Relaxed structures from a DFT study of an adlayer of atomic F on Ir(111)

They can include metastable forms and reference structures, such as a clean host or a free molecule. Learned potentials proposed many of the starting structures, and made any amorphous part.

A slab (FIr96), relaxed in rev-vdW-DF2 with the first 64 atoms held:
97
Lattice="10.9144 0 0 -5.4572 9.4522 0 0 0 27.5" pbc="T T F"
Ir 1.364 0.788 6
Ir 4.093 0.788 6
Ir 6.822 0.788 6
Ir 9.55 0.788 6
Ir 0 3.151 6
Ir 2.729 3.151 6
Ir 5.457 3.151 6
Ir 8.186 3.151 6
Ir -1.364 5.514 6
Ir 1.364 5.514 6
Ir 4.093 5.514 6
Ir 6.822 5.514 6
Ir -2.729 7.877 6
Ir 0 7.877 6
Ir 2.729 7.877 6
Ir 5.457 7.877 6
Ir 0 0 8.228
Ir 2.729 0 8.228
Ir 5.457 0 8.228
Ir 8.186 0 8.228
Ir -1.364 2.363 8.228
Ir 1.364 2.363 8.228
Ir 4.093 2.363 8.228
Ir 6.822 2.363 8.228
Ir -2.729 4.726 8.228
Ir 0 4.726 8.228
Ir 2.729 4.726 8.228
Ir 5.457 4.726 8.228
Ir -4.093 7.089 8.228
Ir -1.364 7.089 8.228
Ir 1.364 7.089 8.228
Ir 4.093 7.089 8.228
Ir 0 1.575 10.456
Ir 2.729 1.575 10.456
Ir 5.457 1.575 10.456
Ir 8.186 1.575 10.456
Ir -1.364 3.938 10.456
Ir 1.364 3.938 10.456
Ir 4.093 3.938 10.456
Ir 6.822 3.938 10.456
Ir -2.729 6.301 10.456
Ir 0 6.301 10.456
Ir 2.729 6.301 10.456
Ir 5.457 6.301 10.456
Ir -4.093 8.665 10.456
Ir -1.364 8.665 10.456
Ir 1.364 8.665 10.456
Ir 4.093 8.665 10.456
Ir 1.364 0.788 12.684
Ir 4.093 0.788 12.684
Ir 6.822 0.788 12.684
Ir 9.55 0.788 12.684
Ir 0 3.151 12.684
Ir 2.729 3.151 12.684
Ir 5.457 3.151 12.684
Ir 8.186 3.151 12.684
Ir -1.364 5.514 12.684
Ir 1.364 5.514 12.684
Ir 4.093 5.514 12.684
Ir 6.822 5.514 12.684
Ir -2.729 7.877 12.684
Ir 0 7.877 12.684
Ir 2.729 7.877 12.684
Ir 5.457 7.877 12.684
Ir -1.359 2.357 14.899
Ir 1.37 2.358 14.899
Ir 4.097 2.356 14.895
Ir 6.826 2.36 14.896
Ir -2.726 4.725 14.897
Ir 0.006 4.724 14.899
Ir 2.734 4.723 14.899
Ir 5.466 4.726 14.895
Ir -4.087 7.103 14.933
Ir -1.361 7.087 14.901
Ir 1.369 7.085 14.899
Ir 4.1 7.087 14.899
Ir -5.437 9.441 14.934
Ir -2.738 9.44 14.933
Ir 0.003 9.45 14.897
Ir 2.737 9.45 14.899
Ir 0.003 1.594 17.079
Ir 2.75 1.591 17.076
Ir 5.471 1.569 17.08
Ir 8.196 1.569 17.081
Ir -1.35 3.929 17.083
Ir 1.38 3.932 17.084
Ir 4.108 3.93 17.085
Ir 6.834 3.93 17.08
Ir -2.698 6.269 17.077
Ir 0.015 6.293 17.085
Ir 2.741 6.291 17.084
Ir 5.454 6.275 17.076
Ir -1.321 8.654 17.077
Ir 1.379 8.657 17.083
Ir 4.079 8.652 17.079
Ir -4.079 8.657 17.154
F -4.068 8.65 19.111

A slab (FIr96), relaxed in rev-vdW-DF2 with the first 64 atoms held:
97
Lattice="10.9144 0 0 -5.4572 9.4522 0 0 0 27.5" pbc="T T F"
Ir 1.364 0.788 6
Ir 4.093 0.788 6
Ir 6.822 0.788 6
Ir 9.55 0.788 6
Ir 0 3.151 6
Ir 2.729 3.151 6
Ir 5.457 3.151 6
Ir 8.186 3.151 6
Ir -1.364 5.514 6
Ir 1.364 5.514 6
Ir 4.093 5.514 6
Ir 6.822 5.514 6
Ir -2.729 7.877 6
Ir 0 7.877 6
Ir 2.729 7.877 6
Ir 5.457 7.877 6
Ir 0 0 8.228
Ir 2.729 0 8.228
Ir 5.457 0 8.228
Ir 8.186 0 8.228
Ir -1.364 2.363 8.228
Ir 1.364 2.363 8.228
Ir 4.093 2.363 8.228
Ir 6.822 2.363 8.228
Ir -2.729 4.726 8.228
Ir 0 4.726 8.228
Ir 2.729 4.726 8.228
Ir 5.457 4.726 8.228
Ir -4.093 7.089 8.228
Ir -1.364 7.089 8.228
Ir 1.364 7.089 8.228
Ir 4.093 7.089 8.228
Ir 0 1.575 10.456
Ir 2.729 1.575 10.456
Ir 5.457 1.575 10.456
Ir 8.186 1.575 10.456
Ir -1.364 3.938 10.456
Ir 1.364 3.938 10.456
Ir 4.093 3.938 10.456
Ir 6.822 3.938 10.456
Ir -2.729 6.301 10.456
Ir 0 6.301 10.456
Ir 2.729 6.301 10.456
Ir 5.457 6.301 10.456
Ir -4.093 8.665 10.456
Ir -1.364 8.665 10.456
Ir 1.364 8.665 10.456
Ir 4.093 8.665 10.456
Ir 1.364 0.788 12.684
Ir 4.093 0.788 12.684
Ir 6.822 0.788 12.684
Ir 9.55 0.788 12.684
Ir 0 3.151 12.684
Ir 2.729 3.151 12.684
Ir 5.457 3.151 12.684
Ir 8.186 3.151 12.684
Ir -1.364 5.514 12.684
Ir 1.364 5.514 12.684
Ir 4.093 5.514 12.684
Ir 6.822 5.514 12.684
Ir -2.729 7.877 12.684
Ir 0 7.877 12.684
Ir 2.729 7.877 12.684
Ir 5.457 7.877 12.684
Ir 0 0 14.897
Ir 5.454 0.001 14.894
Ir 8.179 0.003 14.891
Ir -1.361 2.358 14.895
Ir 1.368 2.361 14.898
Ir 4.093 2.365 14.902
Ir 6.822 2.391 14.948
Ir -2.724 4.723 14.887
Ir 0.005 4.726 14.895
Ir 2.728 4.725 14.897
Ir 5.464 4.724 14.903
Ir -4.088 7.084 14.903
Ir -1.389 7.074 14.948
Ir 1.358 7.093 14.891
Ir 4.095 7.088 14.897
Ir -2.73 9.451 14.902
Ir 0.011 1.561 17.083
Ir 2.741 1.568 17.084
Ir 5.457 1.567 17.085
Ir 8.202 1.556 17.081
Ir -1.308 3.906 17.059
Ir 1.382 3.935 17.083
Ir 4.089 3.932 17.082
Ir 6.85 3.919 17.107
Ir -2.698 6.286 17.108
Ir 0.025 6.297 17.081
Ir 2.726 6.3 17.079
Ir 5.408 6.329 17.052
Ir -4.09 8.671 17.082
Ir -1.358 8.668 17.085
Ir 1.367 8.662 17.078
Ir 4.093 8.667 17.079
F 7.384 5.197 18.83

A slab (FIr96), relaxed in rev-vdW-DF2 with the first 64 atoms held:
97
Lattice="10.9144 0 0 -5.4572 9.4522 0 0 0 27.5" pbc="T T F"
Ir 1.364 0.788 6
Ir 4.093 0.788 6
Ir 6.822 0.788 6
Ir 9.55 0.788 6
Ir 0 3.151 6
Ir 2.729 3.151 6
Ir 5.457 3.151 6
Ir 8.186 3.151 6
Ir -1.364 5.514 6
Ir 1.364 5.514 6
Ir 4.093 5.514 6
Ir 6.822 5.514 6
Ir -2.729 7.877 6
Ir 0 7.877 6
Ir 2.729 7.877 6
Ir 5.457 7.877 6
Ir 0 0 8.228
Ir 2.729 0 8.228
Ir 5.457 0 8.228
Ir 8.186 0 8.228
Ir -1.364 2.363 8.228
Ir 1.364 2.363 8.228
Ir 4.093 2.363 8.228
Ir 6.822 2.363 8.228
Ir -2.729 4.726 8.228
Ir 0 4.726 8.228
Ir 2.729 4.726 8.228
Ir 5.457 4.726 8.228
Ir -4.093 7.089 8.228
Ir -1.364 7.089 8.228
Ir 1.364 7.089 8.228
Ir 4.093 7.089 8.228
Ir 0 1.575 10.456
Ir 2.729 1.575 10.456
Ir 5.457 1.575 10.456
Ir 8.186 1.575 10.456
Ir -1.364 3.938 10.456
Ir 1.364 3.938 10.456
Ir 4.093 3.938 10.456
Ir 6.822 3.938 10.456
Ir -2.729 6.301 10.456
Ir 0 6.301 10.456
Ir 2.729 6.301 10.456
Ir 5.457 6.301 10.456
Ir -4.093 8.665 10.456
Ir -1.364 8.665 10.456
Ir 1.364 8.665 10.456
Ir 4.093 8.665 10.456
Ir 1.364 0.788 12.684
Ir 4.093 0.788 12.684
Ir 6.822 0.788 12.684
Ir 9.55 0.788 12.684
Ir 0 3.151 12.684
Ir 2.729 3.151 12.684
Ir 5.457 3.151 12.684
Ir 8.186 3.151 12.684
Ir -1.364 5.514 12.684
Ir 1.364 5.514 12.684
Ir 4.093 5.514 12.684
Ir 6.822 5.514 12.684
Ir -2.729 7.877 12.684
Ir 0 7.877 12.684
Ir 2.729 7.877 12.684
Ir 5.457 7.877 12.684
Ir 0.003 0.001 14.904
Ir 1.345 2.341 14.945
Ir 6.852 2.343 14.949
Ir -1.36 2.363 14.89
Ir 4.099 2.355 14.903
Ir -2.726 4.727 14.894
Ir 0.006 4.724 14.897
Ir 2.733 4.714 14.89
Ir 5.461 4.713 14.893
Ir -4.089 7.085 14.9
Ir -1.359 7.087 14.901
Ir 1.368 7.085 14.898
Ir 4.098 7.086 14.897
Ir -2.725 9.446 14.902
Ir 0.005 9.446 14.9
Ir 2.735 9.451 14.908
Ir 0.018 1.591 17.112
Ir 2.752 1.562 17.088
Ir 5.461 1.56 17.087
Ir 8.194 1.589 17.113
Ir 1.384 3.939 17.08
Ir 4.101 3.931 17.082
Ir 6.826 3.944 17.083
Ir -1.355 3.98 17.061
Ir -2.721 6.299 17.084
Ir 0.019 6.299 17.085
Ir 2.74 6.283 17.081
Ir 5.473 6.281 17.082
Ir -4.073 8.646 17.083
Ir 1.37 8.644 17.082
Ir 4.107 8.594 17.055
Ir -1.35 8.657 17.089
F 9.546 1.415 18.832

A slab (F4Ir96), relaxed in rev-vdW-DF2 with the first 64 atoms held:
100
Lattice="10.9144 0 0 -5.4572 9.4522 0 0 0 27.5" pbc="T T F"
Ir 1.364 0.788 6
Ir 4.093 0.788 6
Ir 6.822 0.788 6
Ir 9.55 0.788 6
Ir 0 3.151 6
Ir 2.729 3.151 6
Ir 5.457 3.151 6
Ir 8.186 3.151 6
Ir -1.364 5.514 6
Ir 1.364 5.514 6
Ir 4.093 5.514 6
Ir 6.822 5.514 6
Ir -2.729 7.877 6
Ir 0 7.877 6
Ir 2.729 7.877 6
Ir 5.457 7.877 6
Ir 0 0 8.228
Ir 2.729 0 8.228
Ir 5.457 0 8.228
Ir 8.186 0 8.228
Ir -1.364 2.363 8.228
Ir 1.364 2.363 8.228
Ir 4.093 2.363 8.228
Ir 6.822 2.363 8.228
Ir -2.729 4.726 8.228
Ir 0 4.726 8.228
Ir 2.729 4.726 8.228
Ir 5.457 4.726 8.228
Ir -4.093 7.089 8.228
Ir -1.364 7.089 8.228
Ir 1.364 7.089 8.228
Ir 4.093 7.089 8.228
Ir 0 1.575 10.456
Ir 2.729 1.575 10.456
Ir 5.457 1.575 10.456
Ir 8.186 1.575 10.456
Ir -1.364 3.938 10.456
Ir 1.364 3.938 10.456
Ir 4.093 3.938 10.456
Ir 6.822 3.938 10.456
Ir -2.729 6.301 10.456
Ir 0 6.301 10.456
Ir 2.729 6.301 10.456
Ir 5.457 6.301 10.456
Ir -4.093 8.665 10.456
Ir -1.364 8.665 10.456
Ir 1.364 8.665 10.456
Ir 4.093 8.665 10.456
Ir 1.364 0.788 12.684
Ir 4.093 0.788 12.684
Ir 6.822 0.788 12.684
Ir 9.55 0.788 12.684
Ir 0 3.151 12.684
Ir 2.729 3.151 12.684
Ir 5.457 3.151 12.684
Ir 8.186 3.151 12.684
Ir -1.364 5.514 12.684
Ir 1.364 5.514 12.684
Ir 4.093 5.514 12.684
Ir 6.822 5.514 12.684
Ir -2.729 7.877 12.684
Ir 0 7.877 12.684
Ir 2.729 7.877 12.684
Ir 5.457 7.877 12.684
Ir 2.738 0.021 14.918
Ir 5.463 0.025 14.92
Ir 8.187 0 14.886
Ir -1.363 2.362 14.885
Ir 1.389 2.352 14.922
Ir 0.008 4.721 14.882
Ir 2.756 4.709 14.924
Ir 8.167 4.709 14.913
Ir -4.088 7.083 14.88
Ir -1.362 7.092 14.877
Ir 1.367 7.087 14.879
Ir 4.098 7.082 14.886
Ir -5.449 9.45 14.886
Ir 4.099 2.36 14.994
Ir 6.808 2.369 14.956
Ir 5.46 4.7 14.955
Ir 2.698 1.546 17.136
Ir 5.494 1.527 17.133
Ir 8.242 1.54 17.067
Ir -0.018 1.563 17.07
Ir -1.328 3.933 17.063
Ir 1.329 3.962 17.065
Ir 4.074 3.976 17.135
Ir 6.869 3.953 17.13
Ir -2.714 6.32 17.061
Ir 0.002 6.295 17.066
Ir 2.722 6.327 17.066
Ir 5.464 6.346 17.067
Ir -4.097 8.637 17.067
Ir -1.352 8.61 17.063
Ir 1.393 8.629 17.066
Ir 4.109 8.658 17.078
F 2.641 1.508 19.066
F 5.524 1.462 19.055
F 4.043 4.027 19.056
F 6.928 3.982 19.061

A slab (F4Ir96), relaxed in rev-vdW-DF2 with the first 64 atoms held:
100
Lattice="10.9144 0 0 -5.4572 9.4522 0 0 0 27.5" pbc="T T F"
Ir 1.364 0.788 6
Ir 4.093 0.788 6
Ir 6.822 0.788 6
Ir 9.55 0.788 6
Ir 0 3.151 6
Ir 2.729 3.151 6
Ir 5.457 3.151 6
Ir 8.186 3.151 6
Ir -1.364 5.514 6
Ir 1.364 5.514 6
Ir 4.093 5.514 6
Ir 6.822 5.514 6
Ir -2.729 7.877 6
Ir 0 7.877 6
Ir 2.729 7.877 6
Ir 5.457 7.877 6
Ir 0 0 8.228
Ir 2.729 0 8.228
Ir 5.457 0 8.228
Ir 8.186 0 8.228
Ir -1.364 2.363 8.228
Ir 1.364 2.363 8.228
Ir 4.093 2.363 8.228
Ir 6.822 2.363 8.228
Ir -2.729 4.726 8.228
Ir 0 4.726 8.228
Ir 2.729 4.726 8.228
Ir 5.457 4.726 8.228
Ir -4.093 7.089 8.228
Ir -1.364 7.089 8.228
Ir 1.364 7.089 8.228
Ir 4.093 7.089 8.228
Ir 0 1.575 10.456
Ir 2.729 1.575 10.456
Ir 5.457 1.575 10.456
Ir 8.186 1.575 10.456
Ir -1.364 3.938 10.456
Ir 1.364 3.938 10.456
Ir 4.093 3.938 10.456
Ir 6.822 3.938 10.456
Ir -2.729 6.301 10.456
Ir 0 6.301 10.456
Ir 2.729 6.301 10.456
Ir 5.457 6.301 10.456
Ir -4.093 8.665 10.456
Ir -1.364 8.665 10.456
Ir 1.364 8.665 10.456
Ir 4.093 8.665 10.456
Ir 1.364 0.788 12.684
Ir 4.093 0.788 12.684
Ir 6.822 0.788 12.684
Ir 9.55 0.788 12.684
Ir 0 3.151 12.684
Ir 2.729 3.151 12.684
Ir 5.457 3.151 12.684
Ir 8.186 3.151 12.684
Ir -1.364 5.514 12.684
Ir 1.364 5.514 12.684
Ir 4.093 5.514 12.684
Ir 6.822 5.514 12.684
Ir -2.729 7.877 12.684
Ir 0 7.877 12.684
Ir 2.729 7.877 12.684
Ir 5.457 7.877 12.684
Ir 4.081 2.347 14.916
Ir -1.354 2.364 14.886
Ir 1.382 2.352 14.918
Ir 6.824 2.365 14.877
Ir -2.727 4.747 14.915
Ir 0.004 4.741 14.92
Ir 2.73 4.721 14.888
Ir 5.463 4.723 14.879
Ir 1.35 7.079 14.917
Ir 4.099 7.09 14.884
Ir -5.436 9.437 14.917
Ir -0.007 9.443 14.885
Ir 2.732 9.446 14.878
Ir 2.718 0.001 14.955
Ir -4.066 7.1 14.951
Ir -1.365 7.071 14.956
Ir -0.034 1.591 17.064
Ir 2.755 1.591 17.137
Ir 5.499 1.57 17.069
Ir 8.191 1.571 17.073
Ir -1.359 3.89 17.063
Ir 1.38 3.934 17.066
Ir 6.809 3.91 17.061
Ir 4.109 3.954 17.069
Ir -2.732 6.269 17.13
Ir 0.041 6.297 17.14
Ir 2.767 6.29 17.067
Ir 5.427 6.274 17.065
Ir -4.115 8.667 17.128
Ir -1.306 8.685 17.068
Ir 1.384 8.684 17.068
Ir 4.064 8.656 17.064
F 2.767 1.643 19.078
F -2.749 6.217 19.058
F 0.093 6.276 19.079
F -4.168 8.667 19.057

A slab (F4Ir96), relaxed in rev-vdW-DF2 with the first 64 atoms held:
100
Lattice="10.9144 0 0 -5.4572 9.4522 0 0 0 27.5" pbc="T T F"
Ir 1.364 0.788 6
Ir 4.093 0.788 6
Ir 6.822 0.788 6
Ir 9.55 0.788 6
Ir 0 3.151 6
Ir 2.729 3.151 6
Ir 5.457 3.151 6
Ir 8.186 3.151 6
Ir -1.364 5.514 6
Ir 1.364 5.514 6
Ir 4.093 5.514 6
Ir 6.822 5.514 6
Ir -2.729 7.877 6
Ir 0 7.877 6
Ir 2.729 7.877 6
Ir 5.457 7.877 6
Ir 0 0 8.228
Ir 2.729 0 8.228
Ir 5.457 0 8.228
Ir 8.186 0 8.228
Ir -1.364 2.363 8.228
Ir 1.364 2.363 8.228
Ir 4.093 2.363 8.228
Ir 6.822 2.363 8.228
Ir -2.729 4.726 8.228
Ir 0 4.726 8.228
Ir 2.729 4.726 8.228
Ir 5.457 4.726 8.228
Ir -4.093 7.089 8.228
Ir -1.364 7.089 8.228
Ir 1.364 7.089 8.228
Ir 4.093 7.089 8.228
Ir 0 1.575 10.456
Ir 2.729 1.575 10.456
Ir 5.457 1.575 10.456
Ir 8.186 1.575 10.456
Ir -1.364 3.938 10.456
Ir 1.364 3.938 10.456
Ir 4.093 3.938 10.456
Ir 6.822 3.938 10.456
Ir -2.729 6.301 10.456
Ir 0 6.301 10.456
Ir 2.729 6.301 10.456
Ir 5.457 6.301 10.456
Ir -4.093 8.665 10.456
Ir -1.364 8.665 10.456
Ir 1.364 8.665 10.456
Ir 4.093 8.665 10.456
Ir 1.364 0.788 12.684
Ir 4.093 0.788 12.684
Ir 6.822 0.788 12.684
Ir 9.55 0.788 12.684
Ir 0 3.151 12.684
Ir 2.729 3.151 12.684
Ir 5.457 3.151 12.684
Ir 8.186 3.151 12.684
Ir -1.364 5.514 12.684
Ir 1.364 5.514 12.684
Ir 4.093 5.514 12.684
Ir 6.822 5.514 12.684
Ir -2.729 7.877 12.684
Ir 0 7.877 12.684
Ir 2.729 7.877 12.684
Ir 5.457 7.877 12.684
Ir 1.382 2.349 14.916
Ir 4.083 2.35 14.92
Ir -1.356 2.37 14.879
Ir 6.822 2.359 14.882
Ir -2.72 4.749 14.915
Ir 0.002 4.743 14.918
Ir 2.733 4.722 14.888
Ir 5.463 4.72 14.884
Ir -4.064 7.083 14.918
Ir 1.35 7.079 14.92
Ir 4.097 7.089 14.883
Ir -5.443 9.446 14.884
Ir -0.015 9.434 14.922
Ir 2.725 9.445 14.88
Ir 2.751 -0.001 14.958
Ir -1.36 7.087 14.987
Ir -0.023 1.564 17.066
Ir 2.728 1.596 17.138
Ir 5.511 1.593 17.066
Ir 8.198 1.573 17.073
Ir -1.355 3.888 17.061
Ir 1.384 3.931 17.061
Ir 6.817 3.913 17.065
Ir 4.117 3.954 17.069
Ir -2.758 6.275 17.131
Ir 0.051 6.273 17.134
Ir 2.773 6.293 17.068
Ir 5.438 6.293 17.07
Ir -4.147 8.669 17.066
Ir -1.339 8.681 17.132
Ir 1.421 8.681 17.064
Ir 4.098 8.661 17.071
F 2.704 1.645 19.077
F -2.81 6.245 19.062
F 0.106 6.229 19.064
F -1.294 8.706 19.05

A slab (F4Ir96), relaxed in rev-vdW-DF2 with the first 64 atoms held:
100
Lattice="10.9144 0 0 -5.4572 9.4522 0 0 0 27.5" pbc="T T F"
Ir 1.364 0.788 6
Ir 4.093 0.788 6
Ir 6.822 0.788 6
Ir 9.55 0.788 6
Ir 0 3.151 6
Ir 2.729 3.151 6
Ir 5.457 3.151 6
Ir 8.186 3.151 6
Ir -1.364 5.514 6
Ir 1.364 5.514 6
Ir 4.093 5.514 6
Ir 6.822 5.514 6
Ir -2.729 7.877 6
Ir 0 7.877 6
Ir 2.729 7.877 6
Ir 5.457 7.877 6
Ir 0 0 8.228
Ir 2.729 0 8.228
Ir 5.457 0 8.228
Ir 8.186 0 8.228
Ir -1.364 2.363 8.228
Ir 1.364 2.363 8.228
Ir 4.093 2.363 8.228
Ir 6.822 2.363 8.228
Ir -2.729 4.726 8.228
Ir 0 4.726 8.228
Ir 2.729 4.726 8.228
Ir 5.457 4.726 8.228
Ir -4.093 7.089 8.228
Ir -1.364 7.089 8.228
Ir 1.364 7.089 8.228
Ir 4.093 7.089 8.228
Ir 0 1.575 10.456
Ir 2.729 1.575 10.456
Ir 5.457 1.575 10.456
Ir 8.186 1.575 10.456
Ir -1.364 3.938 10.456
Ir 1.364 3.938 10.456
Ir 4.093 3.938 10.456
Ir 6.822 3.938 10.456
Ir -2.729 6.301 10.456
Ir 0 6.301 10.456
Ir 2.729 6.301 10.456
Ir 5.457 6.301 10.456
Ir -4.093 8.665 10.456
Ir -1.364 8.665 10.456
Ir 1.364 8.665 10.456
Ir 4.093 8.665 10.456
Ir 1.364 0.788 12.684
Ir 4.093 0.788 12.684
Ir 6.822 0.788 12.684
Ir 9.55 0.788 12.684
Ir 0 3.151 12.684
Ir 2.729 3.151 12.684
Ir 5.457 3.151 12.684
Ir 8.186 3.151 12.684
Ir -1.364 5.514 12.684
Ir 1.364 5.514 12.684
Ir 4.093 5.514 12.684
Ir 6.822 5.514 12.684
Ir -2.729 7.877 12.684
Ir 0 7.877 12.684
Ir 2.729 7.877 12.684
Ir 5.457 7.877 12.684
Ir 5.458 0.02 14.915
Ir 8.192 0 14.888
Ir -1.36 2.358 14.884
Ir 1.375 2.377 14.919
Ir 6.809 2.35 14.919
Ir 0.024 4.717 14.916
Ir 5.446 4.716 14.915
Ir 8.184 4.722 14.881
Ir -4.088 7.102 14.911
Ir -1.357 7.089 14.88
Ir 1.368 7.082 14.883
Ir 4.1 7.083 14.883
Ir -5.435 9.443 14.914
Ir -2.736 9.45 14.916
Ir 4.112 2.368 14.955
Ir 2.733 4.701 14.954
Ir 2.72 1.544 17.062
Ir 5.486 1.544 17.134
Ir -0.014 1.57 17.064
Ir 8.224 1.567 17.068
Ir -1.379 3.929 17.064
Ir 1.345 3.934 17.137
Ir 4.119 3.955 17.137
Ir 6.87 3.956 17.061
Ir -2.702 6.277 17.066
Ir -0.002 6.324 17.066
Ir 2.738 6.34 17.065
Ir 5.463 6.309 17.058
Ir -1.346 8.636 17.06
Ir 1.392 8.636 17.067
Ir -4.084 8.653 17.148
Ir 4.079 8.658 17.075
F 5.524 1.501 19.073
F 1.305 3.928 19.076
F 4.163 3.993 19.064
F -4.075 8.651 19.098

A slab (F6Ir96), relaxed in rev-vdW-DF2 with the first 64 atoms held:
102
Lattice="10.9144 0 0 -5.4572 9.4522 0 0 0 27.5" pbc="T T F"
Ir 1.364 0.788 6
Ir 4.093 0.788 6
Ir 6.822 0.788 6
Ir 9.55 0.788 6
Ir 0 3.151 6
Ir 2.729 3.151 6
Ir 5.457 3.151 6
Ir 8.186 3.151 6
Ir -1.364 5.514 6
Ir 1.364 5.514 6
Ir 4.093 5.514 6
Ir 6.822 5.514 6
Ir -2.729 7.877 6
Ir 0 7.877 6
Ir 2.729 7.877 6
Ir 5.457 7.877 6
Ir 0 0 8.228
Ir 2.729 0 8.228
Ir 5.457 0 8.228
Ir 8.186 0 8.228
Ir -1.364 2.363 8.228
Ir 1.364 2.363 8.228
Ir 4.093 2.363 8.228
Ir 6.822 2.363 8.228
Ir -2.729 4.726 8.228
Ir 0 4.726 8.228
Ir 2.729 4.726 8.228
Ir 5.457 4.726 8.228
Ir -4.093 7.089 8.228
Ir -1.364 7.089 8.228
Ir 1.364 7.089 8.228
Ir 4.093 7.089 8.228
Ir 0 1.575 10.456
Ir 2.729 1.575 10.456
Ir 5.457 1.575 10.456
Ir 8.186 1.575 10.456
Ir -1.364 3.938 10.456
Ir 1.364 3.938 10.456
Ir 4.093 3.938 10.456
Ir 6.822 3.938 10.456
Ir -2.729 6.301 10.456
Ir 0 6.301 10.456
Ir 2.729 6.301 10.456
Ir 5.457 6.301 10.456
Ir -4.093 8.665 10.456
Ir -1.364 8.665 10.456
Ir 1.364 8.665 10.456
Ir 4.093 8.665 10.456
Ir 1.364 0.788 12.684
Ir 4.093 0.788 12.684
Ir 6.822 0.788 12.684
Ir 9.55 0.788 12.684
Ir 0 3.151 12.684
Ir 2.729 3.151 12.684
Ir 5.457 3.151 12.684
Ir 8.186 3.151 12.684
Ir -1.364 5.514 12.684
Ir 1.364 5.514 12.684
Ir 4.093 5.514 12.684
Ir 6.822 5.514 12.684
Ir -2.729 7.877 12.684
Ir 0 7.877 12.684
Ir 2.729 7.877 12.684
Ir 5.457 7.877 12.684
Ir 5.442 0.01 14.944
Ir 8.188 0 14.877
Ir 6.8 2.345 14.907
Ir -1.353 2.357 14.875
Ir -2.729 4.729 14.871
Ir 0.025 4.713 14.906
Ir 2.733 4.701 14.947
Ir 5.44 4.71 14.907
Ir -4.086 7.109 14.903
Ir -1.358 7.113 14.905
Ir 1.368 7.085 14.877
Ir 4.1 7.082 14.875
Ir -5.43 9.446 14.909
Ir 2.734 0.004 14.981
Ir 1.394 2.363 14.952
Ir 4.096 2.355 14.987
Ir 5.462 6.303 17.049
Ir -0.052 1.578 17.059
Ir 2.712 1.572 17.13
Ir 5.521 1.566 17.124
Ir 8.222 1.567 17.059
Ir -1.387 3.931 17.055
Ir 1.333 3.958 17.128
Ir 4.127 3.977 17.131
Ir 6.869 3.956 17.054
Ir -2.719 6.254 17.053
Ir 0.014 6.296 17.052
Ir 2.742 6.342 17.061
Ir -4.125 8.636 17.128
Ir -1.331 8.618 17.122
Ir 1.421 8.635 17.06
Ir 4.077 8.656 17.067
F 2.699 1.571 19.03
F 5.599 1.566 19.042
F 4.173 4.038 19.05
F -1.301 8.544 19.043
F 1.28 3.998 19.056
F -4.183 8.588 19.056

A slab (F6Ir96), relaxed in rev-vdW-DF2 with the first 64 atoms held:
102
Lattice="10.9144 0 0 -5.4572 9.4522 0 0 0 27.5" pbc="T T F"
Ir 1.364 0.788 6
Ir 4.093 0.788 6
Ir 6.822 0.788 6
Ir 9.55 0.788 6
Ir 0 3.151 6
Ir 2.729 3.151 6
Ir 5.457 3.151 6
Ir 8.186 3.151 6
Ir -1.364 5.514 6
Ir 1.364 5.514 6
Ir 4.093 5.514 6
Ir 6.822 5.514 6
Ir -2.729 7.877 6
Ir 0 7.877 6
Ir 2.729 7.877 6
Ir 5.457 7.877 6
Ir 0 0 8.228
Ir 2.729 0 8.228
Ir 5.457 0 8.228
Ir 8.186 0 8.228
Ir -1.364 2.363 8.228
Ir 1.364 2.363 8.228
Ir 4.093 2.363 8.228
Ir 6.822 2.363 8.228
Ir -2.729 4.726 8.228
Ir 0 4.726 8.228
Ir 2.729 4.726 8.228
Ir 5.457 4.726 8.228
Ir -4.093 7.089 8.228
Ir -1.364 7.089 8.228
Ir 1.364 7.089 8.228
Ir 4.093 7.089 8.228
Ir 0 1.575 10.456
Ir 2.729 1.575 10.456
Ir 5.457 1.575 10.456
Ir 8.186 1.575 10.456
Ir -1.364 3.938 10.456
Ir 1.364 3.938 10.456
Ir 4.093 3.938 10.456
Ir 6.822 3.938 10.456
Ir -2.729 6.301 10.456
Ir 0 6.301 10.456
Ir 2.729 6.301 10.456
Ir 5.457 6.301 10.456
Ir -4.093 8.665 10.456
Ir -1.364 8.665 10.456
Ir 1.364 8.665 10.456
Ir 4.093 8.665 10.456
Ir 1.364 0.788 12.684
Ir 4.093 0.788 12.684
Ir 6.822 0.788 12.684
Ir 9.55 0.788 12.684
Ir 0 3.151 12.684
Ir 2.729 3.151 12.684
Ir 5.457 3.151 12.684
Ir 8.186 3.151 12.684
Ir -1.364 5.514 12.684
Ir 1.364 5.514 12.684
Ir 4.093 5.514 12.684
Ir 6.822 5.514 12.684
Ir -2.729 7.877 12.684
Ir 0 7.877 12.684
Ir 2.729 7.877 12.684
Ir 5.457 7.877 12.684
Ir 0.029 0.003 14.945
Ir 1.37 2.339 14.944
Ir 4.077 2.346 14.911
Ir -1.336 2.355 14.906
Ir 6.824 2.36 14.87
Ir 0.005 4.741 14.912
Ir 2.732 4.718 14.876
Ir 5.464 4.725 14.869
Ir -2.721 4.75 14.904
Ir -4.067 7.106 14.946
Ir 1.35 7.078 14.912
Ir 4.104 7.093 14.872
Ir -0.021 9.433 14.914
Ir 2.731 9.446 14.873
Ir -1.36 7.089 14.982
Ir -2.722 9.444 14.989
Ir -1.372 3.915 17.048
Ir -0.03 1.589 17.122
Ir 2.766 1.615 17.128
Ir 5.512 1.595 17.058
Ir 8.167 1.573 17.058
Ir 6.809 3.913 17.054
Ir 1.398 3.956 17.054
Ir 4.117 3.959 17.062
Ir -2.743 6.251 17.123
Ir 0.056 6.276 17.131
Ir 2.772 6.291 17.065
Ir 5.425 6.272 17.058
Ir -4.122 8.643 17.129
Ir 4.058 8.639 17.056
Ir -1.31 8.677 17.132
Ir 1.417 8.678 17.058
F 2.797 1.679 19.047
F -2.765 6.177 19.043
F -4.154 8.619 19.038
F -1.254 8.7 19.041
F -0.083 1.636 19.051
F 0.109 6.22 19.058
